Relaxed structures from a DFT study of an adlayer of CHC on Si-terminated TiSi(210) (axes b < c < a)

They can include metastable forms and reference structures, such as a clean host or a free molecule. Learned potentials proposed many of the starting structures, and made any amorphous part.

A slab (20 C, 10 H, 32 Si and 32 Ti atoms), relaxed in rev-vdW-DF2 with the first 36 atoms held:
94
Lattice="10.9641 0 0 -4.5495 8.8918 0 0 0 27.5" pbc="T T F"
Si -0.157 1.901 6
Si 4.657 3.206 6
Si -2.432 6.347 6
Si 2.382 7.652 6
Ti 2.087 3.151 6.142
Ti 6.984 4.295 6.142
Ti -0.188 7.597 6.142
Ti 4.709 8.741 6.142
Ti 1.447 0.019 6.636
Ti 6.344 1.162 6.636
Ti -0.828 4.465 6.636
Ti 4.069 5.608 6.636
Si 3.774 1.107 6.778
Si 8.588 2.413 6.778
Si 1.499 5.553 6.778
Si 6.313 6.859 6.778
Si 8.401 0.67 8.426
Si 2.251 1.975 8.426
Si 6.126 5.116 8.426
Si -0.024 6.421 8.426
Ti -0.319 1.92 8.568
Ti 4.578 3.064 8.568
Ti -2.594 6.366 8.568
Ti 2.303 7.51 8.568
Ti 7.73 3.234 9.062
Ti 1.663 4.377 9.062
Ti 5.455 7.68 9.062
Ti -0.612 8.823 9.062
Si 6.182 1.181 9.204
Si -0.907 4.322 9.204
Si 3.907 5.627 9.204
Si -3.182 8.768 9.204
Si -0.155 0.744 10.852
Si 3.72 3.885 10.852
Si -2.43 5.19 10.852
Si 1.445 8.331 10.852
Ti 8.233 0.748 10.969
Ti 5.919 5.083 11.036
Ti -0.071 6.283 11.014
Ti 2.127 1.844 11.062
Ti 5.318 2.015 11.427
Ti 3.058 6.447 11.431
Ti -0.769 3.149 11.517
Si 1.515 4.368 11.646
Si 5.346 7.535 11.552
Si -0.786 8.868 11.585
Si 7.624 3.127 11.653
Ti -3.07 7.523 11.761
Si 3.739 8.387 13.116
Ti -2.318 5.17 13.335
Si -0.879 7.124 13.259
Ti 3.629 3.902 13.379
Si 1.297 2.67 13.491
Ti 1.219 8.637 13.46
Ti 10.739 0.264 13.623
Si 6.331 3.986 13.553
Ti 5.322 6.263 13.723
Ti 2.919 0.84 13.803
Ti 7.993 1.956 13.876
Ti 1.12 5.447 13.911
C 7.359 6.859 14.142
Si -0.752 3.497 14.279
C 7.023 5.518 14.668
C -0.403 8.269 14.662
C 3.013 5.408 14.775
C 4.579 7.855 14.79
C 3.941 2.393 14.87
C -0.925 5.363 14.852
Si 2.755 7.267 14.992
C 6.694 0.954 15.115
C 2.606 2.552 15.097
C 9.566 1.26 15.24
C 4.269 5.097 15.173
Si 5.686 2.495 15.347
Si -3.1 8.071 15.466
C 9.511 2.559 15.669
H 7.112 5.268 15.732
C 0.08 5.584 15.714
C -1.307 8.402 15.698
C 5.101 8.851 15.692
C 1.858 8.664 15.796
H 2.091 2.905 16.002
H 4.67 4.927 16.177
H 3.525 0.013 16.641
H 9.159 2.919 16.643
H 1.127 8.563 16.603
H 5.421 8.574 16.7
H 0.112 5.812 16.782
C 6.011 3.162 17.027
C -3.6 7.612 17.175
C 6.315 3.554 18.141
C 7.112 7.294 18.324
H 6.579 3.899 19.12
H 6.879 7.024 19.334

A slab (20 C, 10 H, 32 Si and 32 Ti atoms), relaxed in rev-vdW-DF2 with the first 36 atoms held:
94
Lattice="10.9641 0 0 -4.5495 8.8918 0 0 0 27.5" pbc="T T F"
Si -0.157 1.901 6
Si 4.657 3.206 6
Si -2.432 6.347 6
Si 2.382 7.652 6
Ti 2.087 3.151 6.142
Ti 6.984 4.295 6.142
Ti -0.188 7.597 6.142
Ti 4.709 8.741 6.142
Ti 1.447 0.019 6.636
Ti 6.344 1.162 6.636
Ti -0.828 4.465 6.636
Ti 4.069 5.608 6.636
Si 3.774 1.107 6.778
Si 8.588 2.413 6.778
Si 1.499 5.553 6.778
Si 6.313 6.859 6.778
Si 8.401 0.67 8.426
Si 2.251 1.975 8.426
Si 6.126 5.116 8.426
Si -0.024 6.421 8.426
Ti -0.319 1.92 8.568
Ti 4.578 3.064 8.568
Ti -2.594 6.366 8.568
Ti 2.303 7.51 8.568
Ti 7.73 3.234 9.062
Ti 1.663 4.377 9.062
Ti 5.455 7.68 9.062
Ti -0.612 8.823 9.062
Si 6.182 1.181 9.204
Si -0.907 4.322 9.204
Si 3.907 5.627 9.204
Si -3.182 8.768 9.204
Si -0.155 0.744 10.852
Si 3.72 3.885 10.852
Si -2.43 5.19 10.852
Si 1.445 8.331 10.852
Ti 8.266 0.635 11.011
Ti 2.155 1.836 10.995
Ti 5.969 5.087 10.953
Ti -0.129 6.287 11.038
Ti 3.059 6.513 11.448
Ti 5.278 2.027 11.533
Ti -2.928 7.606 11.462
Ti -0.736 3.127 11.557
Si 1.499 4.438 11.616
Si 5.524 7.456 11.623
Si -0.735 8.865 11.578
Si 7.661 2.968 11.756
Si 5.93 3.982 13.184
Si 4.04 8.241 13.176
Ti 0.145 0.459 13.32
Si -1.186 7.089 13.294
Si 1.697 2.83 13.386
Ti 3.565 4.631 13.353
Ti 1.525 8.493 13.419
Ti 8.567 4.63 13.581
C 2.686 6.598 13.692
Ti 3.28 0.829 13.848
Ti 0.779 5.641 13.838
C 4.712 2.595 14.012
Ti 5.986 6.375 14.043
Ti 8.506 1.556 14.325
Si -0.428 3.165 14.304
C 3.3 2.881 14.519
C -0.048 8.13 14.602
C 6.843 4.697 14.731
C 3.626 6.216 14.833
C -1.409 6.003 14.891
C -0.568 1.455 15.148
C 6.67 0.595 15.224
C 7.415 3.47 15.268
C -0.77 4.797 15.297
Si 5.921 2.249 15.426
C 0.623 0.701 15.482
H 3.163 3.099 15.59
H 3.291 5.449 15.574
Si 4.285 7.782 15.618
H 1.56 1.234 15.732
C -3.853 8.148 15.71
C -0.78 8.591 15.745
C 7.689 0.235 16.12
C 5.975 7.348 16.082
Si -2.132 7.379 16.053
H 7.938 3.566 16.242
H -0.815 4.535 16.367
H 4.299 0.225 16.551
H 6.148 6.494 16.748
H 7.837 0.71 17.103
C 5.182 2.673 17.055
C -2.235 6.592 17.708
C 4.724 2.959 18.147
C -2.271 6.006 18.775
H 4.317 3.203 19.108
H -2.306 5.504 19.721

A slab (20 C, 10 H, 32 Si and 32 Ti atoms), relaxed in rev-vdW-DF2 with the first 36 atoms held:
94
Lattice="10.9641 0 0 -4.5495 8.8918 0 0 0 27.5" pbc="T T F"
Si -0.157 1.901 6
Si 4.657 3.206 6
Si -2.432 6.347 6
Si 2.382 7.652 6
Ti 2.087 3.151 6.142
Ti 6.984 4.295 6.142
Ti -0.188 7.597 6.142
Ti 4.709 8.741 6.142
Ti 1.447 0.019 6.636
Ti 6.344 1.162 6.636
Ti -0.828 4.465 6.636
Ti 4.069 5.608 6.636
Si 3.774 1.107 6.778
Si 8.588 2.413 6.778
Si 1.499 5.553 6.778
Si 6.313 6.859 6.778
Si 8.401 0.67 8.426
Si 2.251 1.975 8.426
Si 6.126 5.116 8.426
Si -0.024 6.421 8.426
Ti -0.319 1.92 8.568
Ti 4.578 3.064 8.568
Ti -2.594 6.366 8.568
Ti 2.303 7.51 8.568
Ti 7.73 3.234 9.062
Ti 1.663 4.377 9.062
Ti 5.455 7.68 9.062
Ti -0.612 8.823 9.062
Si 6.182 1.181 9.204
Si -0.907 4.322 9.204
Si 3.907 5.627 9.204
Si -3.182 8.768 9.204
Si -0.155 0.744 10.852
Si 3.72 3.885 10.852
Si -2.43 5.19 10.852
Si 1.445 8.331 10.852
Ti 8.244 0.655 11.037
Ti 2.17 1.814 11.002
Ti 5.984 5.149 11.03
Ti -0.07 6.249 10.979
Ti -0.786 3.158 11.401
Ti -3.038 7.591 11.403
Si 7.601 3.102 11.568
Si 1.502 4.369 11.649
Ti 3.012 6.44 11.582
Si 5.357 7.522 11.632
Si -0.781 8.846 11.615
Ti 5.362 1.939 12.054
Si 0.986 2.529 13.076
Si -1.157 6.998 13.056
Ti -2.566 5.094 13.296
Ti 10.619 0.501 13.366
Ti 1.117 8.136 13.412
Si 6.144 4.034 13.481
Si 3.753 8.334 13.482
Ti 7.984 2.031 13.747
Ti 3.268 3.626 13.676
Ti 5.77 6.561 13.918
Ti 2.672 0.532 13.964
Ti 0.66 5.112 13.989
C 6.004 1.236 14.172
Si 3.195 6.133 14.433
C -1.84 3.68 14.565
C 7.025 0.347 14.701
C 4.879 4.887 14.748
C -3.629 8.28 14.714
C -0.653 7.9 14.772
C 1.369 3.301 14.87
C 7.7 3.825 14.871
Si -0.502 2.566 15.143
Si 4.721 2.014 15.242
C 0.342 6.92 15.152
Si -2.379 6.986 15.173
C 6.096 8.555 15.222
C 2.208 2.171 15.27
C 4.573 3.833 15.626
H 7.146 0.15 15.775
H 7.283 3.992 15.873
C 3.177 6.588 16.223
H 0.738 6.993 16.179
H 5.656 8.354 16.206
H 2.388 2.099 16.358
H 4.056 4.058 16.574
C 4.625 1.143 16.852
C -0.59 2.262 16.947
C -2.406 6.559 16.949
C 3.237 6.856 17.412
C 4.628 0.513 17.894
C -0.67 1.982 18.129
C -2.493 6.077 18.064
H 3.284 7.101 18.453
H 0.055 8.837 18.802
H -2.562 5.66 19.049
H -0.735 1.745 19.172

A slab (32 Si and 32 Ti atoms), relaxed in rev-vdW-DF2 with the first 36 atoms held:
64
Lattice="10.9641 0 0 -4.5495 8.8918 0 0 0 27.5" pbc="T T F"
Si -0.157 1.901 6
Si 4.657 3.206 6
Si -2.432 6.347 6
Si 2.382 7.652 6
Ti 2.087 3.151 6.142
Ti 6.984 4.295 6.142
Ti -0.188 7.597 6.142
Ti 4.709 8.741 6.142
Ti 1.447 0.019 6.636
Ti 6.344 1.162 6.636
Ti -0.828 4.465 6.636
Ti 4.069 5.608 6.636
Si 3.774 1.107 6.778
Si 8.588 2.413 6.778
Si 1.499 5.553 6.778
Si 6.313 6.859 6.778
Si 8.401 0.67 8.426
Si 2.251 1.975 8.426
Si 6.126 5.116 8.426
Si -0.024 6.421 8.426
Ti -0.319 1.92 8.568
Ti 4.578 3.064 8.568
Ti -2.594 6.366 8.568
Ti 2.303 7.51 8.568
Ti 7.73 3.234 9.062
Ti 1.663 4.377 9.062
Ti 5.455 7.68 9.062
Ti -0.612 8.823 9.062
Si 6.182 1.181 9.204
Si -0.907 4.322 9.204
Si 3.907 5.627 9.204
Si -3.182 8.768 9.204
Si -0.155 0.744 10.852
Si 3.72 3.885 10.852
Si -2.43 5.19 10.852
Si 1.445 8.331 10.852
Ti 8.228 0.698 11.039
Ti 2.174 1.819 11.04
Ti 5.954 5.144 11.04
Ti -0.101 6.265 11.04
Ti 5.318 1.998 11.508
Ti -0.751 3.141 11.508
Ti 3.042 6.444 11.509
Ti -3.024 7.588 11.508
Si 7.618 3.139 11.628
Si 1.52 4.342 11.627
Si 5.343 7.586 11.628
Si -0.754 8.788 11.627
Ti -0.214 0.626 13.353
Ti 3.588 3.911 13.354
Ti -2.488 5.072 13.353
Ti 1.314 8.358 13.353
Si 1.305 2.721 13.526
Si 6.176 3.915 13.526
Si -0.97 7.168 13.525
Si 3.901 8.36 13.525
Ti 2.937 0.822 13.77
Ti 7.866 1.902 13.769
Ti 0.661 5.268 13.77
Ti 5.59 6.349 13.771
Si 5.236 1.831 14.185
Si -0.938 3.179 14.185
Si 2.959 6.276 14.186
Si -3.212 7.626 14.185
